Relaxed structures from a DFT study of Te at the Σ5 (310)[001] symmetric tilt grain boundary in fcc Cu

They can include metastable forms and reference structures, such as a clean host or a free molecule. Learned potentials proposed many of the starting structures, and made any amorphous part.

A periodic cell (Cu159Te), relaxed in r2SCAN with the first 24 atoms held:
160
Lattice="7.1513 5.6536 0 -7.1513 5.6536 0 0 0 23.2678" pbc="T T T"
Cu 0.894 0.896 0
Cu -4.469 4.713 0
Cu -0.894 4.713 0
Cu 2.682 4.714 0
Cu -2.682 6.549 0
Cu 0.894 6.549 0
Cu 4.47 6.549 0
Cu -0.894 10.367 0
Cu -2.681 3.13 1.147
Cu 0.894 3.131 1.147
Cu -2.682 8.784 1.147
Cu 0.894 8.784 1.147
Cu -0.894 1.404 1.563
Cu -4.469 7.059 1.563
Cu -0.894 7.058 1.563
Cu 2.682 7.058 1.563
Cu -0.894 1.404 21.704
Cu -4.469 7.059 21.704
Cu -0.894 7.058 21.704
Cu 2.682 7.058 21.704
Cu -2.681 3.13 22.12
Cu 0.894 3.131 22.12
Cu -2.682 8.784 22.12
Cu 0.894 8.784 22.12
Cu -6.256 5.355 2.087
Cu -2.681 5.356 2.094
Cu 0.894 5.354 2.087
Cu 4.47 5.354 2.089
Cu -4.468 3.692 2.696
Cu -0.895 3.692 2.696
Cu 2.681 3.695 2.69
Cu -0.891 9.348 2.691
Cu 0.892 1.951 3.277
Cu -2.681 7.605 3.274
Cu 0.896 7.604 3.277
Cu 4.469 7.599 3.278
Cu -4.471 5.927 3.811
Cu -0.891 5.927 3.81
Cu 2.681 5.926 3.812
Cu 6.259 5.924 3.813
Cu -2.682 4.228 4.371
Cu 0.892 4.235 4.365
Cu 4.471 4.236 4.365
Cu 0.896 9.887 4.368
Cu 2.683 2.539 4.944
Cu -0.893 8.194 4.944
Cu -0.896 2.533 4.951
Cu 2.686 8.185 4.952
Cu 0.885 0.828 5.508
Cu -2.68 6.48 5.499
Cu 0.905 6.486 5.507
Cu 4.471 6.482 5.515
Cu -4.465 4.79 6.066
Cu -0.894 4.794 6.064
Cu 2.688 4.803 6.071
Cu -0.899 10.452 6.073
Cu -2.678 3.084 6.643
Cu 0.889 3.107 6.622
Cu -2.684 8.778 6.616
Cu 0.9 8.761 6.624
Cu -0.906 1.398 7.216
Cu -4.511 7.047 7.171
Cu -0.85 7.052 7.172
Cu 2.698 7.056 7.218
Cu -2.676 5.309 7.761
Cu -6.256 5.365 7.768
Cu 0.894 5.372 7.768
Cu 4.469 5.39 7.803
Cu -4.459 3.686 8.335
Cu -0.897 3.683 8.334
Cu 2.629 3.75 8.343
Cu -0.841 9.399 8.343
Cu 0.85 1.965 8.86
Cu 0.939 7.627 8.864
Cu 4.471 7.607 8.952
Te -2.686 7.593 9.096
Cu 2.658 5.971 9.548
Cu 6.279 5.966 9.542
Cu -4.585 5.903 9.555
Cu -0.775 5.908 9.555
Cu -2.678 4.221 10.09
Cu 0.88 4.268 10.072
Cu 0.908 9.925 10.076
Cu 4.47 4.386 10.152
Cu -0.858 2.526 10.51
Cu 2.649 8.185 10.51
Cu 2.45 2.523 10.584
Cu -0.67 8.185 10.583
Cu -4.459 4.754 11.672
Cu -0.895 4.753 11.671
Cu 2.652 4.768 11.669
Cu 4.465 6.602 11.653
Cu -0.862 10.429 11.67
Cu 0.898 0.927 11.774
Cu 0.899 6.588 11.759
Cu -2.679 6.546 11.985
Cu -0.901 2.511 12.811
Cu 2.697 8.168 12.811
Cu 2.702 2.541 12.858
Cu -0.904 8.198 12.86
Cu -2.677 4.232 13.243
Cu 0.892 4.234 13.245
Cu 4.472 4.268 13.218
Cu 0.903 9.891 13.244
Cu -4.474 5.946 13.785
Cu -0.883 5.947 13.783
Cu 2.678 5.945 13.774
Cu 6.266 5.944 13.777
Cu 0.891 1.955 14.381
Cu -2.678 7.62 14.409
Cu 0.904 7.61 14.38
Cu 4.474 7.602 14.375
Cu -4.463 3.69 14.958
Cu -0.894 3.689 14.959
Cu 2.686 3.704 14.979
Cu -0.894 9.358 14.98
Cu -6.252 5.371 15.498
Cu -2.678 5.371 15.5
Cu 0.894 5.371 15.497
Cu 4.473 5.371 15.492
Cu -0.893 1.407 16.06
Cu -4.471 7.065 16.065
Cu -0.887 7.064 16.064
Cu 2.687 7.061 16.059
Cu -2.679 3.108 16.635
Cu 0.893 3.108 16.637
Cu -2.679 8.765 16.649
Cu 0.9 8.764 16.637
Cu -4.468 4.808 17.199
Cu -0.892 4.808 17.2
Cu 2.682 4.811 17.206
Cu -0.89 10.466 17.207
Cu 0.895 0.842 17.753
Cu -2.68 6.497 17.751
Cu 0.897 6.496 17.752
Cu 4.473 6.494 17.751
Cu -0.894 2.543 18.317
Cu 2.68 2.544 18.321
Cu -0.89 8.198 18.32
Cu 2.684 8.197 18.316
Cu -2.681 4.243 18.893
Cu 0.893 4.242 18.896
Cu 4.472 4.244 18.898
Cu 0.896 9.896 18.896
Cu -4.468 5.933 19.453
Cu -0.894 5.933 19.453
Cu 2.683 5.934 19.456
Cu 6.259 5.934 19.458
Cu 0.894 1.956 19.989
Cu -2.681 7.61 19.987
Cu 0.896 7.61 19.988
Cu 4.47 7.609 19.986
Cu -4.469 3.699 20.575
Cu -0.895 3.698 20.574
Cu 2.682 3.7 20.575
Cu -0.893 9.353 20.577
Cu -6.255 5.358 21.177
Cu -2.68 5.359 21.175
Cu 0.893 5.358 21.178
Cu 4.471 5.358 21.177

A slab (Cu160Te), relaxed in r2SCAN with the first 24 atoms held:
161
Lattice="7.1513 5.6536 0 -7.1513 5.6536 0 0 0 35.08" pbc="T T F"
Cu -0.896 1.426 16.55
Cu -4.472 7.081 16.55
Cu -0.896 7.08 16.55
Cu 2.679 7.08 16.55
Cu -2.684 3.153 16.962
Cu 0.891 3.153 16.962
Cu -2.684 8.807 16.962
Cu 0.891 8.807 16.962
Cu 0.891 0.918 18.105
Cu -4.472 4.739 18.09
Cu -0.896 4.739 18.09
Cu 2.679 4.74 18.09
Cu -2.684 6.572 18.105
Cu 0.891 6.572 18.105
Cu 4.467 6.572 18.105
Cu -0.896 10.393 18.09
Cu -2.684 3.146 19.253
Cu 0.891 3.147 19.253
Cu -2.684 8.8 19.253
Cu 0.891 8.8 19.253
Cu -0.896 1.416 19.671
Cu -4.472 7.071 19.671
Cu -0.896 7.07 19.671
Cu 2.679 7.07 19.671
Cu -4.465 4.873 6.498
Cu -0.89 4.873 6.497
Cu 2.685 4.873 6.497
Cu -0.89 10.527 6.498
Cu 0.898 0.873 7.001
Cu -2.677 6.527 7
Cu 0.898 6.526 7
Cu 4.474 6.526 7.001
Cu -0.89 2.56 7.477
Cu 2.686 2.56 7.477
Cu -0.89 8.214 7.478
Cu 2.686 8.213 7.477
Cu -2.677 4.226 8.012
Cu 0.898 4.227 8.012
Cu 4.473 4.226 8.012
Cu 0.898 9.88 8.013
Cu -4.466 5.981 8.636
Cu -0.89 5.981 8.636
Cu 2.685 5.981 8.636
Cu 6.261 5.981 8.636
Cu 0.897 2.027 9.193
Cu -2.679 7.681 9.193
Cu 0.897 7.681 9.193
Cu 4.473 7.68 9.193
Cu -4.467 3.709 9.751
Cu -0.891 3.709 9.75
Cu 2.684 3.709 9.75
Cu -0.891 9.363 9.75
Cu -6.255 5.392 10.313
Cu -2.679 5.392 10.312
Cu 0.896 5.392 10.312
Cu 4.472 5.392 10.312
Cu -0.891 1.436 10.884
Cu -4.468 7.089 10.884
Cu -0.892 7.09 10.884
Cu 2.684 7.09 10.884
Cu -2.68 3.132 11.453
Cu 0.895 3.132 11.455
Cu -2.68 8.786 11.453
Cu 0.895 8.786 11.454
Cu -4.468 4.826 12.018
Cu -0.892 4.827 12.017
Cu 2.683 4.827 12.017
Cu -0.892 10.48 12.018
Cu 0.895 0.862 12.579
Cu -2.68 6.516 12.578
Cu 0.895 6.516 12.578
Cu 4.471 6.516 12.578
Cu -0.894 2.562 13.144
Cu 2.683 2.562 13.144
Cu -0.894 8.216 13.145
Cu 2.683 8.216 13.145
Cu -2.682 4.261 13.718
Cu 0.893 4.261 13.72
Cu 4.468 4.261 13.717
Cu 0.893 9.915 13.718
Cu -4.471 5.954 14.285
Cu -0.895 5.954 14.285
Cu 2.68 5.954 14.284
Cu 6.255 5.955 14.285
Cu 0.892 1.977 14.824
Cu -2.683 7.631 14.825
Cu 0.892 7.631 14.823
Cu 4.467 7.631 14.824
Cu -4.472 3.717 15.403
Cu -0.896 3.716 15.404
Cu 2.68 3.717 15.405
Cu -0.896 9.372 15.403
Cu -6.259 5.379 16.006
Cu -2.684 5.379 16.005
Cu 0.893 5.379 16.006
Cu 4.467 5.379 16.005
Cu -6.259 5.373 20.2
Cu -2.687 5.373 20.2
Cu 0.891 5.371 20.199
Cu 4.47 5.374 20.2
Cu -4.473 3.709 20.803
Cu -0.896 3.714 20.806
Cu 2.68 3.715 20.804
Cu -0.896 9.364 20.802
Cu 0.893 1.971 21.392
Cu -2.682 7.623 21.391
Cu 0.892 7.622 21.393
Cu 4.467 7.624 21.392
Cu -4.472 5.943 21.935
Cu -0.892 5.946 21.931
Cu 2.68 5.946 21.928
Cu 6.259 5.944 21.933
Cu -2.684 4.256 22.486
Cu 0.894 4.257 22.497
Cu 4.471 4.255 22.485
Cu 0.894 9.908 22.489
Cu -0.894 2.559 23.062
Cu 2.683 2.558 23.062
Cu -0.892 8.21 23.07
Cu 2.681 8.21 23.069
Cu 0.893 0.861 23.638
Cu -2.682 6.511 23.631
Cu 0.894 6.508 23.64
Cu 4.471 6.51 23.631
Cu -4.472 4.816 24.196
Cu -0.905 4.822 24.195
Cu 2.694 4.824 24.197
Cu -0.892 10.47 24.196
Cu -2.684 3.124 24.754
Cu 0.895 3.134 24.759
Cu -2.678 8.779 24.752
Cu 0.894 8.771 24.765
Cu -0.893 1.434 25.329
Cu -4.467 7.088 25.33
Cu -0.895 7.085 25.331
Cu 2.685 7.084 25.332
Cu -6.256 5.391 25.888
Cu -2.703 5.409 25.899
Cu 0.896 5.417 25.895
Cu 4.494 5.41 25.899
Cu -4.479 3.705 26.446
Cu -0.894 3.711 26.442
Cu 2.686 3.712 26.441
Cu -0.88 9.359 26.447
Cu 0.897 1.996 26.987
Cu -2.69 7.616 27.046
Cu 4.486 7.616 27.048
Cu 0.897 7.628 27.082
Cu -4.435 5.919 27.643
Cu -0.91 5.944 27.599
Cu 2.703 5.944 27.6
Cu 6.229 5.919 27.643
Cu -2.647 4.222 28.078
Cu 4.441 4.223 28.078
Cu 0.897 4.302 28.076
Cu 0.897 9.896 28.178
Cu -0.876 2.591 28.629
Cu 2.671 2.594 28.628
Cu -0.921 8.24 28.578
Cu 2.715 8.241 28.579
Te 0.9 0.885 29.568

A slab (Cu159Te), relaxed in r2SCAN with the first 24 atoms held:
160
Lattice="7.1513 5.6536 0 -7.1513 5.6536 0 0 0 35.08" pbc="T T F"
Cu -0.896 1.426 16.55
Cu -4.472 7.081 16.55
Cu -0.896 7.08 16.55
Cu 2.679 7.08 16.55
Cu -2.684 3.153 16.962
Cu 0.891 3.153 16.962
Cu -2.684 8.807 16.962
Cu 0.891 8.807 16.962
Cu 0.891 0.918 18.105
Cu -4.472 4.739 18.09
Cu -0.896 4.739 18.09
Cu 2.679 4.74 18.09
Cu -2.684 6.572 18.105
Cu 0.891 6.572 18.105
Cu 4.467 6.572 18.105
Cu -0.896 10.393 18.09
Cu -2.684 3.146 19.253
Cu 0.891 3.147 19.253
Cu -2.684 8.8 19.253
Cu 0.891 8.8 19.253
Cu -0.896 1.416 19.671
Cu -4.472 7.071 19.671
Cu -0.896 7.07 19.671
Cu 2.679 7.07 19.671
Cu -4.465 4.874 6.496
Cu -0.89 4.874 6.497
Cu 2.686 4.875 6.495
Cu -0.89 10.527 6.496
Cu 0.898 0.874 7
Cu -2.677 6.528 7
Cu 0.898 6.528 7
Cu 4.474 6.527 6.999
Cu -0.89 2.561 7.477
Cu 2.686 2.561 7.477
Cu -0.89 8.214 7.476
Cu 2.686 8.215 7.476
Cu -2.678 4.228 8.012
Cu 0.898 4.228 8.012
Cu 4.473 4.228 8.011
Cu 0.898 9.881 8.011
Cu -4.466 5.982 8.635
Cu -0.89 5.982 8.636
Cu 2.685 5.982 8.634
Cu 6.261 5.982 8.635
Cu 0.897 2.028 9.192
Cu -2.679 7.682 9.193
Cu 0.897 7.682 9.193
Cu 4.472 7.682 9.192
Cu -0.892 9.364 9.749
Cu -4.468 3.71 9.75
Cu -0.892 3.71 9.75
Cu 2.684 3.711 9.75
Cu -6.255 5.393 10.311
Cu -2.68 5.393 10.312
Cu 0.896 5.393 10.312
Cu 4.471 5.393 10.311
Cu -0.892 1.436 10.883
Cu -4.467 7.09 10.883
Cu -0.892 7.091 10.883
Cu 2.684 7.09 10.883
Cu -2.681 3.132 11.453
Cu 0.895 3.133 11.453
Cu -2.68 8.787 11.454
Cu 0.895 8.787 11.454
Cu -4.468 4.828 12.018
Cu -0.892 4.828 12.017
Cu 2.684 4.828 12.018
Cu -0.892 10.481 12.016
Cu 0.895 0.863 12.578
Cu -2.681 6.516 12.578
Cu 0.895 6.516 12.577
Cu 4.47 6.516 12.578
Cu -0.894 2.562 13.143
Cu 2.682 2.563 13.145
Cu -0.893 8.216 13.145
Cu 2.682 8.216 13.144
Cu -2.682 4.261 13.718
Cu 0.893 4.262 13.718
Cu 4.469 4.261 13.719
Cu 0.893 9.915 13.719
Cu -4.471 5.955 14.285
Cu -0.895 5.954 14.285
Cu 2.679 5.955 14.285
Cu 6.255 5.955 14.283
Cu 0.892 1.977 14.825
Cu -2.683 7.631 14.825
Cu 0.892 7.63 14.824
Cu 4.467 7.63 14.825
Cu -4.472 3.717 15.402
Cu -0.897 3.716 15.403
Cu 2.679 3.718 15.403
Cu -0.896 9.371 15.402
Cu -6.259 5.379 16.005
Cu -2.683 5.379 16.006
Cu 0.891 5.378 16.007
Cu 4.468 5.379 16.005
Cu -6.264 5.375 20.203
Cu -2.686 5.372 20.2
Cu 0.893 5.372 20.201
Cu 4.47 5.374 20.203
Cu -4.471 3.713 20.801
Cu -0.897 3.713 20.801
Cu 2.679 3.712 20.803
Cu -0.895 9.365 20.805
Cu 0.891 1.971 21.394
Cu -2.683 7.623 21.392
Cu 0.893 7.622 21.392
Cu 4.47 7.624 21.394
Cu -4.473 5.945 21.931
Cu -0.895 5.946 21.928
Cu 2.684 5.945 21.932
Cu 6.257 5.944 21.946
Cu -2.683 4.255 22.489
Cu 0.894 4.255 22.487
Cu 4.471 4.254 22.485
Cu 0.893 9.906 22.486
Cu -0.894 2.559 23.066
Cu 2.684 2.559 23.063
Cu -0.894 8.213 23.07
Cu 2.68 8.214 23.064
Cu 0.901 0.859 23.644
Cu -2.682 6.512 23.632
Cu 0.894 6.513 23.631
Cu 4.463 6.513 23.643
Cu -4.47 4.818 24.19
Cu -0.894 4.821 24.187
Cu 2.682 4.819 24.19
Cu -0.894 10.472 24.203
Cu -2.684 3.125 24.758
Cu 0.896 3.125 24.76
Cu -2.677 8.775 24.765
Cu 0.89 8.776 24.766
Cu -0.892 1.448 25.33
Cu -4.458 7.094 25.339
Cu -0.894 7.085 25.331
Cu 2.671 7.096 25.339
Cu -6.263 5.398 25.894
Cu -2.681 5.409 25.884
Cu 0.894 5.41 25.884
Cu 4.476 5.398 25.894
Cu -4.478 3.707 26.439
Cu -0.894 3.734 26.44
Cu 2.693 3.708 26.439
Cu -0.893 9.348 26.454
Cu 0.893 1.958 27.052
Cu -2.684 7.602 27.079
Cu 0.898 7.601 27.079
Cu 4.475 7.612 27.051
Cu -4.491 5.931 27.595
Cu -0.892 5.934 27.643
Cu 2.705 5.931 27.592
Cu 6.259 5.973 27.581
Cu -2.692 4.258 28.068
Cu 0.907 4.259 28.067
Cu 4.464 4.261 28.11
Cu 0.9 9.913 28.11
Cu -0.891 2.622 28.574
Cu 2.639 2.594 28.58
Cu 2.727 8.246 28.578
Te -0.895 8.226 29.067

A slab (Cu160Te), relaxed in r2SCAN with the first 24 atoms held:
161
Lattice="7.1513 5.6536 0 -7.1513 5.6536 0 0 0 35.08" pbc="T T F"
Cu -0.896 1.426 16.55
Cu -4.472 7.081 16.55
Cu -0.896 7.08 16.55
Cu 2.679 7.08 16.55
Cu -2.684 3.153 16.962
Cu 0.891 3.153 16.962
Cu -2.684 8.807 16.962
Cu 0.891 8.807 16.962
Cu 0.891 0.918 18.105
Cu -4.472 4.739 18.09
Cu -0.896 4.739 18.09
Cu 2.679 4.74 18.09
Cu -2.684 6.572 18.105
Cu 0.891 6.572 18.105
Cu 4.467 6.572 18.105
Cu -0.896 10.393 18.09
Cu -2.684 3.146 19.253
Cu 0.891 3.147 19.253
Cu -2.684 8.8 19.253
Cu 0.891 8.8 19.253
Cu -0.896 1.416 19.671
Cu -4.472 7.071 19.671
Cu -0.896 7.07 19.671
Cu 2.679 7.07 19.671
Cu -4.466 4.875 6.494
Cu -0.891 4.874 6.496
Cu 2.686 4.874 6.496
Cu -0.89 10.528 6.497
Cu 0.898 0.874 6.999
Cu -2.678 6.527 6.999
Cu 0.898 6.528 7
Cu 4.474 6.528 7
Cu -0.89 2.561 7.476
Cu 2.686 2.561 7.477
Cu -0.89 8.214 7.476
Cu 2.686 8.215 7.476
Cu -2.679 4.228 8.011
Cu 0.898 4.228 8.011
Cu 4.473 4.228 8.012
Cu 0.898 9.881 8.011
Cu -4.466 5.982 8.634
Cu -0.891 5.982 8.635
Cu 2.685 5.981 8.635
Cu 6.261 5.982 8.635
Cu 0.897 2.028 9.192
Cu -2.679 7.681 9.192
Cu 0.897 7.682 9.192
Cu 4.472 7.682 9.192
Cu -4.467 3.71 9.749
Cu -0.892 3.71 9.749
Cu -0.891 9.364 9.749
Cu 2.684 3.71 9.751
Cu -6.255 5.393 10.311
Cu -2.68 5.393 10.311
Cu 0.896 5.393 10.312
Cu 4.471 5.393 10.312
Cu -0.892 1.437 10.884
Cu -4.468 7.09 10.883
Cu -0.892 7.09 10.883
Cu 2.684 7.09 10.883
Cu -2.681 3.133 11.453
Cu 0.895 3.133 11.453
Cu -2.68 8.786 11.453
Cu 0.895 8.786 11.453
Cu -4.468 4.827 12.017
Cu -0.893 4.827 12.017
Cu 2.683 4.828 12.017
Cu -0.892 10.48 12.017
Cu 0.895 0.862 12.578
Cu -2.681 6.516 12.577
Cu 0.895 6.516 12.578
Cu 4.471 6.516 12.578
Cu -0.894 2.562 13.145
Cu 2.682 2.563 13.143
Cu -0.893 8.215 13.145
Cu 2.682 8.215 13.144
Cu -2.683 4.261 13.718
Cu 0.892 4.261 13.718
Cu 4.469 4.261 13.718
Cu 0.893 9.914 13.718
Cu -4.471 5.955 14.284
Cu -0.897 5.954 14.284
Cu 2.68 5.953 14.285
Cu 6.256 5.954 14.284
Cu 0.892 1.977 14.824
Cu -2.684 7.63 14.824
Cu 0.892 7.63 14.825
Cu 4.468 7.63 14.825
Cu -4.472 3.717 15.403
Cu -0.896 3.717 15.404
Cu 2.68 3.718 15.405
Cu -0.896 9.37 15.403
Cu -6.259 5.378 16.005
Cu -2.684 5.379 16.006
Cu 0.892 5.379 16.005
Cu 4.468 5.379 16.005
Cu -6.26 5.373 20.196
Cu -2.685 5.373 20.197
Cu 0.891 5.373 20.203
Cu 4.468 5.373 20.201
Cu -4.472 3.708 20.804
Cu -0.896 3.712 20.803
Cu 2.68 3.712 20.803
Cu -0.897 9.366 20.803
Cu 0.892 1.969 21.391
Cu -2.684 7.623 21.392
Cu 0.892 7.625 21.396
Cu 4.469 7.624 21.394
Cu -4.471 5.942 21.931
Cu -0.895 5.945 21.933
Cu 2.682 5.947 21.937
Cu 6.258 5.945 21.933
Cu -2.683 4.257 22.48
Cu 0.897 4.254 22.49
Cu 4.466 4.254 22.491
Cu 0.895 9.912 22.482
Cu -0.893 2.561 23.068
Cu 2.681 2.558 23.07
Cu -0.895 8.215 23.067
Cu 2.682 8.212 23.079
Cu 0.896 0.861 23.639
Cu -2.685 6.515 23.638
Cu 0.896 6.51 23.637
Cu 4.467 6.511 23.637
Cu -4.469 4.822 24.2
Cu -0.891 4.82 24.191
Cu 2.681 4.821 24.201
Cu -0.896 10.474 24.19
Cu -2.678 3.13 24.754
Cu 0.896 3.127 24.767
Cu -2.684 8.781 24.767
Cu 0.89 8.783 24.753
Cu -0.897 1.438 25.322
Cu -4.469 7.095 25.343
Cu -0.89 7.091 25.322
Cu 2.683 7.076 25.353
Cu -6.261 5.4 25.879
Cu -2.677 5.4 25.879
Cu 0.903 5.398 25.906
Cu 4.463 5.397 25.907
Cu -4.468 3.706 26.441
Cu -0.867 3.713 26.453
Cu 2.684 3.702 26.451
Cu -0.917 9.365 26.451
Cu 0.897 7.63 27.039
Cu 4.472 7.631 27.038
Cu 0.9 1.957 27.058
Cu -2.682 7.609 27.056
Cu -4.469 5.939 27.588
Cu -0.899 5.953 27.578
Cu 2.684 5.991 27.646
Cu 6.266 5.954 27.578
Cu -2.666 4.264 28.073
Cu 0.883 9.915 28.072
Cu 0.848 4.261 28.165
Cu 4.523 4.258 28.164
Cu 2.687 2.518 28.635
Cu -0.917 2.572 28.579
Cu -0.866 8.225 28.578
Cu 2.684 8.293 28.593
Te 2.687 4.723 29.916

A slab (Cu159Te), relaxed in r2SCAN with the first 24 atoms held:
160
Lattice="7.1513 5.6536 0 -7.1513 5.6536 0 0 0 35.08" pbc="T T F"
Cu -0.896 1.426 16.55
Cu -4.472 7.081 16.55
Cu -0.896 7.08 16.55
Cu 2.679 7.08 16.55
Cu -2.684 3.153 16.962
Cu 0.891 3.153 16.962
Cu -2.684 8.807 16.962
Cu 0.891 8.807 16.962
Cu 0.891 0.918 18.105
Cu -4.472 4.739 18.09
Cu -0.896 4.739 18.09
Cu 2.679 4.74 18.09
Cu -2.684 6.572 18.105
Cu 0.891 6.572 18.105
Cu 4.467 6.572 18.105
Cu -0.896 10.393 18.09
Cu -2.684 3.146 19.253
Cu 0.891 3.147 19.253
Cu -2.684 8.8 19.253
Cu 0.891 8.8 19.253
Cu -0.896 1.416 19.671
Cu -4.472 7.071 19.671
Cu -0.896 7.07 19.671
Cu 2.679 7.07 19.671
Cu -4.471 4.85 6.527
Cu -0.885 4.851 6.528
Cu 2.691 4.867 6.511
Cu -0.896 10.52 6.511
Cu 0.897 0.863 7.021
Cu 0.898 6.518 7.021
Cu 4.474 6.521 7.006
Cu -0.902 2.559 7.484
Cu 2.678 2.557 7.508
Cu -0.884 8.211 7.507
Cu 2.698 8.212 7.485
Cu -2.678 4.249 8.034
Cu 0.893 4.23 8.023
Cu 4.473 4.224 8.028
Cu 0.902 9.883 8.022
Cu -4.434 5.985 8.622
Cu -0.923 5.986 8.623
Cu 2.692 5.983 8.647
Cu 6.254 5.982 8.647
Cu 0.9 2.02 9.196
Cu -2.679 7.656 9.162
Cu 0.894 7.675 9.196
Cu 4.473 7.679 9.2
Cu 2.69 3.706 9.748
Cu -0.897 9.358 9.747
Cu -4.468 3.711 9.754
Cu -0.891 3.712 9.754
Cu -6.256 5.389 10.315
Cu -2.68 5.395 10.312
Cu 0.897 5.391 10.315
Cu 4.472 5.395 10.326
Cu -0.89 1.44 10.887
Cu -4.462 7.085 10.879
Cu -0.897 7.085 10.881
Cu 2.682 7.093 10.887
Cu -2.681 8.783 11.448
Cu -2.68 3.135 11.456
Cu 0.899 3.133 11.451
Cu 0.892 8.785 11.451
Cu -4.468 4.827 12.019
Cu -0.892 4.827 12.02
Cu 2.685 4.825 12.017
Cu -0.893 10.479 12.018
Cu 0.896 0.863 12.577
Cu -2.68 6.513 12.582
Cu 0.895 6.515 12.577
Cu 4.47 6.52 12.581
Cu -0.891 2.564 13.146
Cu 2.684 2.561 13.141
Cu -0.895 8.214 13.141
Cu 2.68 8.217 13.146
Cu -2.682 4.26 13.72
Cu 0.895 4.26 13.717
Cu 4.47 4.261 13.719
Cu 0.893 9.914 13.717
Cu -4.472 5.954 14.285
Cu -0.894 5.954 14.285
Cu 2.681 5.954 14.285
Cu 6.256 5.954 14.283
Cu 0.893 1.977 14.823
Cu -2.683 7.631 14.825
Cu 0.891 7.631 14.824
Cu 4.467 7.631 14.825
Cu -4.472 3.718 15.405
Cu -0.896 3.718 15.405
Cu 2.679 3.716 15.404
Cu -0.895 9.369 15.403
Cu -6.261 5.379 16.005
Cu -2.684 5.38 16.005
Cu 0.893 5.379 16.004
Cu 4.469 5.379 16.007
Cu -6.258 5.374 20.201
Cu -2.683 5.374 20.201
Cu 0.889 5.374 20.2
Cu 4.466 5.371 20.199
Cu -4.471 3.711 20.801
Cu -0.897 3.71 20.803
Cu 2.679 3.715 20.806
Cu -0.896 9.368 20.804
Cu 0.891 1.971 21.392
Cu -2.682 7.625 21.392
Cu 0.894 7.623 21.391
Cu 4.468 7.622 21.393
Cu -4.468 5.944 21.933
Cu -0.896 5.943 21.935
Cu 2.683 5.946 21.931
Cu 6.256 5.946 21.928
Cu -2.682 4.255 22.49
Cu 0.892 4.256 22.487
Cu 4.47 4.257 22.497
Cu 0.895 9.909 22.485
Cu -0.895 2.556 23.069
Cu 2.682 2.559 23.062
Cu -0.893 8.212 23.062
Cu 2.683 8.211 23.071
Cu 0.895 0.857 23.631
Cu -2.683 6.515 23.638
Cu 0.893 6.511 23.631
Cu 4.47 6.509 23.64
Cu -4.468 4.817 24.197
Cu -0.896 4.817 24.197
Cu 2.671 4.823 24.196
Cu -0.882 10.478 24.197
Cu -2.681 3.118 24.765
Cu 0.891 3.124 24.754
Cu -2.681 8.788 24.759
Cu 0.897 8.779 24.753
Cu -0.89 1.431 25.333
Cu -4.469 7.088 25.329
Cu -0.891 7.088 25.33
Cu 2.681 7.085 25.331
Cu -6.233 5.411 25.899
Cu -2.681 5.392 25.888
Cu 0.872 5.41 25.9
Cu 4.471 5.417 25.896
Cu -4.456 3.705 26.448
Cu -0.903 3.706 26.447
Cu 2.681 3.712 26.443
Cu -0.89 9.366 26.441
Cu 0.91 1.963 27.048
Cu 0.885 7.617 27.047
Cu -2.679 7.651 26.987
Cu 4.472 7.628 27.083
Cu -4.498 5.92 27.644
Cu -0.86 5.919 27.644
Cu 2.666 5.944 27.599
Cu 6.279 5.944 27.6
Cu 0.929 4.223 28.079
Cu 4.472 4.302 28.077
Cu 0.865 9.877 28.078
Cu -2.679 4.243 28.179
Cu -0.86 2.587 28.58
Cu 2.699 2.592 28.63
Cu -0.905 8.248 28.628
Cu 2.655 8.24 28.579
Te -2.676 6.54 29.568
